Relaxed crystal structures

Dy2PdGa3 (Cm), relaxed in r2SCAN:
{"group": "Cm", "cell": {"a": 10.266, "b": 4.4, "c": 7.113, "beta": 132.52}, "sites": [["Dy", "2a", 0, 0, 0], ["Dy", "2a", 0.0812, 0, 0.5878], ["Pd", "2a", 0.3731, 0, 0.5788], ["Ga", "2a", 0.3755, 0, 0.1902], ["Ga", "2a", 0.6983, 0, 0.996], ["Ga", "2a", 0.7035, 0, 0.406]]}

CaCuGa4 (Cmcm), relaxed in r2SCAN:
{"group": "Cmcm", "cell": {"a": 4.115, "b": 15.353, "c": 6.738}, "sites": [["Ca", "4c", 0, 0.3779, 0.25], ["Cu", "4c", 0, 0.7252, 0.25], ["Ga", "4a", 0, 0, 0], ["Ga", "4c", 0, 0.5676, 0.25], ["Ga", "8f", 0, 0.1819, 0.0538]]}

CaCuGa4 (Cmcm), relaxed in revTPSS:
{"group": "Cmcm", "cell": {"a": 4.09, "b": 15.308, "c": 6.683}, "sites": [["Ca", "4c", 0, 0.3778, 0.25], ["Cu", "4c", 0, 0.7259, 0.25], ["Ga", "4a", 0, 0, 0], ["Ga", "4c", 0, 0.568, 0.25], ["Ga", "8f", 0, 0.1815, 0.0534]]}

YCoGa3Ge (I4mm), relaxed in r2SCAN:
{"group": "I4mm", "cell": {"a": 4.157, "c": 23.927}, "sites": [["Y", "2a", 0, 0, 0], ["Y", "2a", 0, 0, 0.2946], ["Co", "2a", 0, 0, 0.1424], ["Co", "2a", 0, 0, 0.8631], ["Ga", "4b", 0, 0.5, 0.0903], ["Ga", "4b", 0, 0.5, 0.1964], ["Ga", "4b", 0, 0.5, 0.4026], ["Ge", "2a", 0, 0, 0.4999], ["Ge", "2a", 0, 0, 0.7701]]}

YCoGa3Ge (Cmcm), relaxed in r2SCAN:
{"group": "Cmcm", "cell": {"a": 4.103, "b": 15.105, "c": 6.51}, "sites": [["Y", "4c", 0, 0.3811, 0.25], ["Co", "4c", 0, 0.7198, 0.25], ["Ga", "4a", 0, 0, 0], ["Ge", "4c", 0, 0.5712, 0.25], ["Ga", "8f", 0, 0.1889, 0.05]]}

Zr2RuGa3 (P63/mmc), relaxed in r2SCAN:
{"group": "P6_3/mmc", "cell": {"a": 5.243, "c": 8.412}, "sites": [["Zr", "4f", "1/3", "2/3", 0.0573], ["Ru", "2a", 0, 0, 0], ["Ga", "6h", 0.832, 0.664, 0.25]]}

Zr2RuGa3 (Cm), relaxed in r2SCAN:
{"group": "Cm", "cell": {"a": 10.009, "b": 4.201, "c": 6.569, "beta": 130.95}, "sites": [["Zr", "2a", 0, 0, 0], ["Zr", "2a", 0.1037, 0, 0.6128], ["Ru", "2a", 0.384, 0, 0.6249], ["Ga", "2a", 0.3828, 0, 0.2234], ["Ga", "2a", 0.7104, 0, 0.9929], ["Ga", "2a", 0.7092, 0, 0.4225]]}

Zr2RuGa3 (Pm), relaxed in r2SCAN:
{"group": "Pm", "cell": {"a": 9.984, "b": 4.213, "c": 6.594, "beta": 131.15}, "sites": [["Zr", "1a", 0, 0, 0], ["Zr", "1b", 0.5002, 0.5, -0.0095], ["Zr", "1a", 0.0844, 0, 0.593], ["Zr", "1b", 0.5998, 0.5, 0.5956], ["Ru", "1a", 0.3797, 0, 0.6319], ["Ru", "1b", 0.8797, 0.5, 0.5743], ["Ga", "1a", 0.3758, 0, 0.213], ["Ga", "1b", 0.88, 0.5, 0.1879], ["Ga", "1a", 0.7055, 0, 0.9691], ["Ga", "1b", 0.2001, 0.5, 0.987], ["Ga", "1a", 0.7077, 0, 0.4278], ["Ga", "1b", 0.209, 0.5, 0.4104]]}

TbNiGa4 (Cmcm), relaxed in r2SCAN:
{"group": "Cmcm", "cell": {"a": 4.066, "b": 15.205, "c": 6.522}, "sites": [["Tb", "4c", 0, 0.3819, 0.25], ["Ni", "4c", 0, 0.7241, 0.25], ["Ga", "4a", 0, 0, 0], ["Ga", "4c", 0, 0.572, 0.25], ["Ga", "8f", 0, 0.1866, 0.0522]]}
